Relaxed structures from a DFT study of rutile TiO2 with 1 Si for Ti in 8 formula units; (110) film clamped to the lattice of RuO2

They can include metastable forms, forms that only their symmetry keeps from distorting, and reference structures, such as a clean host or a free molecule. Many lattices were held, and may come from another functional. Learned potentials proposed many of the starting structures, and made any amorphous part.

A crystal, started in the rutile structure (Ti7SiO16), loosely relaxed in PBEsol while clamped as a (110) film:
{"group": "Cm", "cell": {"a": 13.882, "b": 6.298, "c": 6.313, "beta": 116.95}, "sites": [["O", "2a", 0.0038, 0, 0.6975], ["O", "2a", 0.0047, 0, 0.3071], ["O", "2a", 0.0166, 0.5, 0.8289], ["O", "2a", 0.0201, 0.5, 0.2084], ["O", "2a", 0.2415, 0.5, 0.4285], ["O", "2a", 0.2437, 0.5, 0.0557], ["O", "2a", 0.2582, 0, 0.5594], ["O", "2a", 0.2584, 0, 0.9495], ["O", "4b", 0.1301, 0.3025, 0.6298], ["O", "4b", 0.1317, 0.2068, 0.1281], ["O", "4b", 0.3791, 0.3052, 0.8794], ["O", "4b", 0.3819, 0.1963, 0.3806], ["Si", "2a", 0.1301, 0.5, 0.1284], ["Ti", "2a", 0.1295, 0, 0.6527], ["Ti", "2a", 0.2433, 0, 0.2382], ["Ti", "2a", 0.2447, 0.5, 0.728], ["Ti", "2a", 0.3763, 0.5, 0.3441], ["Ti", "2a", 0.3821, 0, 0.8484], ["Ti", "2a", 0.4957, 0.5, 0.9924], ["Ti", "2a", 0.4993, 0, 0.4806]]}

A crystal, started in the rutile structure (16 O, 1 Si and 7 Ti atoms), relaxed in PBEsol while clamped as a (110) film:
24
Lattice="4.4723 4.4693 0.0242 4.453 -4.453 0 -4.4679 -0.0134 -6.1994" pbc="T T T"
O -1.333 3.007 -6.179
Ti 2.12 -2.462 -4.652
O 0.92 -0.934 -4.685
O -0.821 0.798 -4.684
Ti 2.405 2.316 -4.706
O 3.617 0.81 -4.641
O 0.914 3.516 -4.627
Ti 4.409 -0.142 -3.174
Ti 0.164 -0.011 -3.223
O 1.414 1.31 -3.11
O 3.158 3.055 -3.121
O 1.429 -3.128 -2.993
O 3.109 -1.448 -2.921
Si 2.26 -2.293 -1.578
O 0.948 -0.987 -1.566
O 5.38 -0.93 -1.558
O 3.624 0.828 -1.567
Ti 2.325 2.249 -1.567
O 3.559 -3.6 -1.548
O 3.096 -1.448 -0.16
Ti -0.021 -0.089 -0.169
O 5.892 1.347 -0.185
Ti 4.553 0.043 -0.131
O 1.391 1.279 0.007

A crystal, started in the rutile structure (16 O, 1 Si and 7 Ti atoms), relaxed in r2SCAN+rVV10 while clamped as a (110) film:
24
Lattice="4.4599 4.4562 0.0222 4.4577 -4.4577 0 -4.4632 -0.0037 -6.223" pbc="T T T"
O -3.072 1.273 -6.211
Ti 2.146 -2.454 -4.667
O 0.924 -0.934 -4.703
O -0.819 0.8 -4.704
O 3.613 0.803 -4.663
Ti 2.384 2.302 -4.732
O 0.907 3.513 -4.645
Ti 4.415 -0.139 -3.179
Ti 0.163 -0.037 -3.22
O 1.408 1.305 -3.126
O 3.148 3.045 -3.139
O 1.435 -3.128 -3.002
O 3.11 -1.452 -2.932
O 3.563 -3.597 -1.557
Si 2.265 -2.293 -1.586
O 0.954 -0.986 -1.58
O 5.379 -0.94 -1.565
O 3.62 0.822 -1.573
Ti 2.301 2.226 -1.582
O 3.097 -1.45 -0.166
Ti -0.03 -0.079 -0.161
O 5.886 1.338 -0.194
Ti 4.544 0.029 -0.126
O 3.131 3.016 0.013

A crystal, started in the rutile structure (16 O, 1 Si and 7 Ti atoms), relaxed in LDA while clamped as a (110) film:
24
Lattice="4.4223 4.4201 0.0227 4.4263 -4.4263 0 -4.427 0.0005 -6.1658" pbc="T T T"
O -1.329 2.989 -6.133
O 0.907 -0.928 -4.66
O -0.82 0.794 -4.657
Ti 2.376 2.284 -4.683
Ti 2.117 -2.429 -4.631
O 3.593 0.803 -4.62
O 0.905 3.494 -4.612
Ti 4.389 -0.136 -3.154
Ti 0.139 -0.014 -3.192
O 1.402 1.301 -3.102
O 3.124 3.023 -3.104
O 1.422 -3.107 -2.973
O 3.088 -1.44 -2.914
Si 2.25 -2.278 -1.572
O 0.943 -0.98 -1.56
O 5.34 -0.933 -1.552
O 3.594 0.815 -1.558
Ti 2.287 2.203 -1.563
O 3.542 -3.58 -1.549
O 3.08 -1.441 -0.167
Ti -0.017 -0.094 -0.159
O 5.842 1.321 -0.179
Ti 4.513 0.015 -0.118
O 1.376 1.268 -0.002
